Relaxed structures: P-3m1 MgI2(01-11) on P42/mnm MnF2(100)

2 cells of MgI2(01-11) on 4 of MnF2(100), with [2-1-10] along [01-2]; the film is strained by +2.2% and −3.4% in the plane and +0.7% along its normal. The learned potential PET-MAD placed the film on the substrate, for up to three pairs of terminations. DFT then relaxed up to 6 Å on each side of the interface, with the rest of the substrate held and the rest of the film rigid, and the same atoms of each slab alone.

The strained slab of P-3m1 MgI2(01-11) alone (24 I and 12 Mg atoms), relaxed in r2SCAN+rVV10:
36
Lattice="6.5793 4.8354 0 -6.5793 4.8354 0 0 0 30.24" pbc="T T F"
I -0.13 4.401 6.523
I 3.16 6.819 6.523
Mg -0.752 1.817 7.335
Mg 2.537 4.234 7.335
I -4.383 6.155 7.402
I -1.094 8.573 7.401
I -0.857 1.984 10.161
I 2.433 4.402 10.161
Mg 2.042 1.535 10.306
Mg 5.332 3.953 10.306
I -1.675 5.964 10.594
I 1.615 8.382 10.594
I 1.814 1.8 13.228
I 5.104 4.218 13.228
Mg -5.157 3.823 13.518
Mg -1.868 6.24 13.518
I -2.262 3.428 13.807
I 1.028 5.846 13.807
I -5.348 4.125 16.437
I -2.058 6.543 16.437
Mg -2.45 3.73 16.728
Mg 0.84 6.148 16.728
I 0.445 3.336 17.017
I 3.735 5.753 17.017
I -2.641 4.01 19.653
I 0.649 6.428 19.653
Mg 0.221 3.604 19.938
Mg 3.511 6.021 19.938
I -0.17 0.735 20.082
I 3.12 3.153 20.082
I 0.063 3.826 22.845
I 3.353 6.244 22.845
Mg -0.275 0.91 22.908
Mg 3.015 3.328 22.908
I -4.186 5.58 23.717
I -0.897 7.998 23.717
